Relaxed crystal structures

PdZn (P213), relaxed in PBE:
{"group": "P2_13", "cell": {"a": 4.92}, "sites": [["Pd", "4a", 0.0984, 0.0984, 0.0984], ["Zn", "4a", 0.4049, 0.4049, 0.4049]]}

MgPt (P213), relaxed in PBE:
{"group": "P2_13", "cell": {"a": 5.091}, "sites": [["Pt", "4a", 0.1029, 0.1029, 0.1029], ["Mg", "4a", 0.4056, 0.4056, 0.4056]]}

PtBe (P213), relaxed in PBE:
{"group": "P2_13", "cell": {"a": 4.579}, "sites": [["Pt", "4a", 0.1081, 0.1081, 0.1081], ["Be", "4a", 0.4063, 0.4063, 0.4063]]}

PtIn (P213), relaxed in PBE:
{"group": "P2_13", "cell": {"a": 5.289}, "sites": [["Pt", "4a", 0.0995, 0.0995, 0.0995], ["In", "4a", 0.4078, 0.4078, 0.4078]]}

NiSi (P213), relaxed in PBE:
{"group": "P2_13", "cell": {"a": 4.518}, "sites": [["Ni", "4a", 0.1009, 0.1009, 0.1009], ["Si", "4a", 0.4035, 0.4035, 0.4035]]}

NiGa (P213), relaxed in PBE:
{"group": "P2_13", "cell": {"a": 4.671}, "sites": [["Ni", "4a", 0.1079, 0.1079, 0.1079], ["Ga", "4a", 0.4072, 0.4072, 0.4072]]}

RhGe (P213), relaxed in PBE:
{"group": "P2_13", "cell": {"a": 4.938}, "sites": [["Rh", "4a", 0.1294, 0.1294, 0.1294], ["Ge", "4a", 0.415, 0.415, 0.415]]}

AuAl (P213), relaxed in PBE:
{"group": "P2_13", "cell": {"a": 5.151}, "sites": [["Au", "4a", 0.0739, 0.0739, 0.0739], ["Al", "4a", 0.4096, 0.4096, 0.4096]]}

IrGa (P213), relaxed in PBE:
{"group": "P2_13", "cell": {"a": 4.905}, "sites": [["Ir", "4a", 0.1111, 0.1111, 0.1111], ["Ga", "4a", 0.4079, 0.4079, 0.4079]]}
